Relaxed structures: TiSi2

In TiSi2, one Si atom in 18 was replaced by Mg, Mo or Pd. All runs used one cell of 27 atoms, in which the atoms and the lattice relaxed.

Mg substituting for Si in TiSi2 (P3212), 1 in 18, relaxed in r2SCAN:
27
Lattice="2.3781 -4.1074 -6.6058 -4.7312 0 -6.5967 2.3781 4.1074 -6.6058" pbc="T T T"
Si -1.179 -0.711 -15.379
Si 1.143 0.66 -15.389
Ti -1.168 2.058 -15.379
Si -0.026 -1.357 -13.177
Ti 2.311 -0.054 -13.204
Si 0.022 1.316 -13.201
Si 1.164 -0.64 -11.015
Si -1.13 0.674 -10.994
Ti 1.186 2.085 -10.999
Si -1.232 3.502 -11.043
Ti -1.109 -2.039 -10.896
Si 3.54 0.648 -10.924
Ti 1.134 -2.039 -8.912
Si -3.515 0.648 -8.884
Si -1.139 -0.64 -8.793
Si 1.155 0.674 -8.814
Ti -1.161 2.085 -8.809
Si 1.257 3.502 -8.765
Mg 2.378 -2.779 -6.606
Si 0.051 -1.357 -6.631
Ti -2.286 -0.054 -6.604
Ti 2.378 0.084 -6.606
Si 0.003 1.316 -6.608
Si 2.378 2.731 -6.606
Si 1.204 -0.711 -4.43
Si -1.118 0.66 -4.42
Ti 1.193 2.058 -4.43

Mg substituting for Si in TiSi2 (P3212), 1 in 18, relaxed in PBEsol:
27
Lattice="2.3688 -4.0868 -6.5856 -4.7073 0 -6.5746 2.3688 4.0868 -6.5856" pbc="T T T"
Si -1.172 -0.707 -15.331
Si 1.15 0.662 -15.34
Ti -1.157 2.05 -15.332
Ti 2.306 -0.051 -13.162
Si 0.026 1.319 -13.158
Si -0.014 -1.358 -13.137
Si 1.168 -0.644 -10.98
Si -1.132 0.679 -10.96
Ti 1.184 2.074 -10.964
Si -1.206 3.475 -11.003
Ti -1.101 -2.028 -10.866
Si 3.521 0.651 -10.893
Ti 1.132 -2.028 -8.88
Si -3.49 0.651 -8.852
Si -1.137 -0.644 -8.765
Si 1.162 0.679 -8.785
Ti -1.153 2.074 -8.782
Si 1.237 3.475 -8.742
Mg 2.369 -2.765 -6.586
Si 0.045 -1.358 -6.609
Ti -2.276 -0.051 -6.584
Ti 2.369 0.078 -6.586
Si 0.004 1.319 -6.588
Si 2.369 2.708 -6.586
Si 1.203 -0.707 -4.415
Si -1.119 0.662 -4.405
Ti 1.188 2.05 -4.414

Mg substituting for Si in TiSi2 (P3212), 1 in 18, relaxed in HSE06:
27
Lattice="2.3741 -4.1 -6.5826 -4.7232 0 -6.5736 2.3741 4.1 -6.5826" pbc="T T T"
Si -1.181 -0.713 -15.326
Si 1.142 0.661 -15.332
Ti -1.169 2.054 -15.32
Ti 2.305 -0.059 -13.16
Si 0.022 1.316 -13.154
Si -0.029 -1.359 -13.131
Si 1.166 -0.642 -10.979
Si -1.129 0.671 -10.955
Ti 1.18 2.085 -10.961
Si -1.228 3.497 -11.003
Ti -1.1 -2.036 -10.852
Si 3.534 0.649 -10.885
Ti 1.125 -2.036 -8.887
Si -3.509 0.649 -8.854
Si -1.141 -0.642 -8.76
Si 1.154 0.671 -8.784
Ti -1.155 2.085 -8.777
Si 1.253 3.497 -8.736
Mg 2.374 -2.768 -6.583
Si 0.054 -1.359 -6.608
Ti -2.28 -0.059 -6.579
Ti 2.374 0.089 -6.583
Si 0.003 1.316 -6.584
Si 2.374 2.732 -6.583
Si 1.206 -0.713 -4.412
Si -1.117 0.661 -4.407
Ti 1.193 2.054 -4.418

Mo substituting for Si in TiSi2 (P3212), 1 in 18, relaxed in r2SCAN:
27
Lattice="2.3499 -4.082 -6.5944 -4.7328 0 -6.6063 2.3499 4.082 -6.5944" pbc="T T T"
Si -1.185 -0.734 -15.397
Si 1.094 0.64 -15.377
Ti -1.229 2.002 -15.383
Si -0.003 -1.315 -13.157
Ti 2.321 0 -13.186
Si 0.004 1.32 -13.196
Ti -1.174 -2.064 -10.952
Si 1.143 -0.648 -10.99
Si 3.547 0.637 -10.976
Si -1.121 0.657 -10.987
Ti 1.158 2.044 -10.975
Si -1.23 3.421 -11.017
Ti 1.141 -2.064 -8.843
Si -1.176 -0.648 -8.805
Si -3.58 0.637 -8.819
Si 1.088 0.657 -8.808
Ti -1.191 2.044 -8.82
Si 1.197 3.421 -8.778
Mo 2.35 -2.533 -6.594
Si -0.03 -1.315 -6.639
Ti -2.354 0 -6.609
Ti 2.35 0.058 -6.594
Si -0.036 1.32 -6.599
Si 2.35 2.803 -6.594
Si 1.152 -0.734 -4.398
Si -1.127 0.64 -4.418
Ti 1.196 2.002 -4.412

Mo substituting for Si in TiSi2 (P3212), 1 in 18, relaxed in PBEsol:
27
Lattice="2.3357 -4.062 -6.5709 -4.713 0 -6.5859 2.3357 4.062 -6.5709" pbc="T T T"
Si -1.191 -0.725 -15.349
Si 1.089 0.642 -15.325
Ti -1.23 1.994 -15.333
Si -0.008 -1.315 -13.116
Ti 2.306 0.004 -13.14
Si -0.007 1.326 -13.149
Si 1.137 -0.656 -10.952
Si -1.212 3.393 -10.974
Ti -1.178 -2.058 -10.923
Si 3.517 0.638 -10.941
Si -1.131 0.656 -10.95
Ti 1.15 2.031 -10.939
Ti 1.136 -2.058 -8.805
Si -1.179 -0.656 -8.775
Si -3.558 0.638 -8.787
Si 1.089 0.656 -8.778
Ti -1.192 2.031 -8.789
Si 1.171 3.393 -8.754
Mo 2.336 -2.524 -6.571
Si -0.034 -1.315 -6.611
Ti -2.347 0.004 -6.587
Ti 2.336 0.057 -6.571
Si -0.034 1.326 -6.579
Si 2.336 2.79 -6.571
Si 1.149 -0.725 -4.379
Si -1.131 0.642 -4.403
Ti 1.188 1.994 -4.395

Mo substituting for Si in TiSi2 (P3212), 1 in 18, relaxed in HSE06:
27
Lattice="2.3453 -4.0749 -6.571 -4.7245 0 -6.5832 2.3453 4.0749 -6.571" pbc="T T T"
Si -1.187 -0.736 -15.346
Si 1.094 0.639 -15.324
Ti -1.232 1.994 -15.329
Si 0.005 1.317 -13.15
Si -0.003 -1.316 -13.114
Ti 2.313 -0.001 -13.142
Si -1.228 3.415 -10.98
Ti -1.173 -2.062 -10.917
Si 1.142 -0.648 -10.95
Si 3.542 0.638 -10.947
Si -1.12 0.657 -10.949
Ti 1.15 2.04 -10.931
Ti 1.139 -2.062 -8.808
Si -1.176 -0.648 -8.776
Si -3.575 0.638 -8.778
Si 1.087 0.657 -8.776
Ti -1.184 2.04 -8.794
Si 1.194 3.415 -8.745
Mo 2.345 -2.507 -6.571
Si -0.031 -1.316 -6.611
Ti -2.347 -0.001 -6.583
Ti 2.345 0.06 -6.571
Si -0.039 1.317 -6.575
Si 2.345 2.798 -6.571
Si 1.153 -0.736 -4.38
Si -1.128 0.639 -4.401
Ti 1.198 1.994 -4.396

Pd substituting for Si in TiSi2 (P3212), 1 in 18, relaxed in r2SCAN:
27
Lattice="2.3843 -4.0858 -6.5988 -4.7022 0 -6.5748 2.3843 4.0858 -6.5988" pbc="T T T"
Si -1.085 -0.639 -15.391
Si 1.188 0.679 -15.363
Ti -1.116 2.074 -15.355
Si 0.027 -1.368 -13.205
Ti 2.399 -0.016 -13.176
Si 0.049 1.298 -13.176
Si 1.165 -0.641 -11.007
Si -1.117 0.662 -10.985
Ti 1.184 2.069 -10.965
Si -1.19 3.465 -10.996
Ti -1.131 -2.016 -10.929
Si 3.574 0.695 -10.938
Ti 1.197 -2.016 -8.843
Si -1.099 -0.641 -8.765
Si -3.507 0.695 -8.835
Si 1.183 0.662 -8.787
Ti -1.117 2.069 -8.807
Si 1.257 3.465 -8.776
Pd 2.384 -2.842 -6.599
Si 0.039 -1.368 -6.567
Ti 2.384 -0.068 -6.599
Ti -2.332 -0.016 -6.596
Si 0.017 1.298 -6.596
Si 2.384 2.643 -6.599
Si 1.152 -0.639 -4.382
Si -1.121 0.679 -4.409
Ti 1.182 2.074 -4.417

Pd substituting for Si in TiSi2 (P3212), 1 in 18, relaxed in PBEsol:
27
Lattice="2.3691 -4.0657 -6.5785 -4.6816 0 -6.558 2.3691 4.0657 -6.5785" pbc="T T T"
Si -1.093 -0.637 -15.35
Si 1.183 0.68 -15.319
Ti -1.118 2.064 -15.312
Si 0.017 -1.371 -13.167
Ti 2.384 -0.015 -13.14
Si 0.044 1.298 -13.138
Si 1.161 -0.644 -10.975
Si -1.126 0.664 -10.953
Si -1.177 3.437 -10.958
Ti -1.13 -2.007 -10.899
Si 3.55 0.701 -10.917
Ti 1.174 2.056 -10.936
Ti 1.187 -2.007 -8.816
Si -3.493 0.701 -8.798
Si 1.183 0.664 -8.762
Ti -1.118 2.056 -8.779
Si 1.233 3.437 -8.757
Si -1.104 -0.644 -8.739
Pd 2.369 -2.821 -6.578
Ti 2.369 -0.07 -6.578
Ti -2.327 -0.015 -6.575
Si 0.013 1.298 -6.577
Si 2.369 2.635 -6.578
Si 0.04 -1.371 -6.548
Si 1.149 -0.637 -4.365
Si -1.126 0.68 -4.396
Ti 1.174 2.064 -4.403

Pd substituting for Si in TiSi2 (P3212), 1 in 18, relaxed in HSE06:
27
Lattice="2.3938 -4.0771 -6.5729 -4.6911 0 -6.5382 2.3938 4.0771 -6.5729" pbc="T T T"
Si -1.067 -0.635 -15.322
Si 1.209 0.685 -15.294
Ti -1.088 2.079 -15.279
Si 0.039 -1.38 -13.156
Ti 2.412 -0.028 -13.118
Si 0.071 1.291 -13.114
Si 1.178 -0.64 -10.962
Si -1.168 3.468 -10.951
Ti -1.113 -2.006 -10.878
Si -1.102 0.662 -10.935
Si 3.572 0.71 -10.89
Ti 1.192 2.075 -10.912
Ti 1.21 -2.006 -8.806
Si -3.475 0.71 -8.794
Ti -1.096 2.075 -8.772
Si -1.082 -0.64 -8.722
Si 1.198 0.662 -8.749
Si 1.264 3.468 -8.733
Pd 2.394 -2.861 -6.573
Ti 2.394 -0.084 -6.573
Ti -2.315 -0.028 -6.566
Si 0.026 1.291 -6.57
Si 2.394 2.615 -6.573
Si 0.057 -1.38 -6.528
Si 1.163 -0.635 -4.362
Si -1.113 0.685 -4.39
Ti 1.184 2.079 -4.405
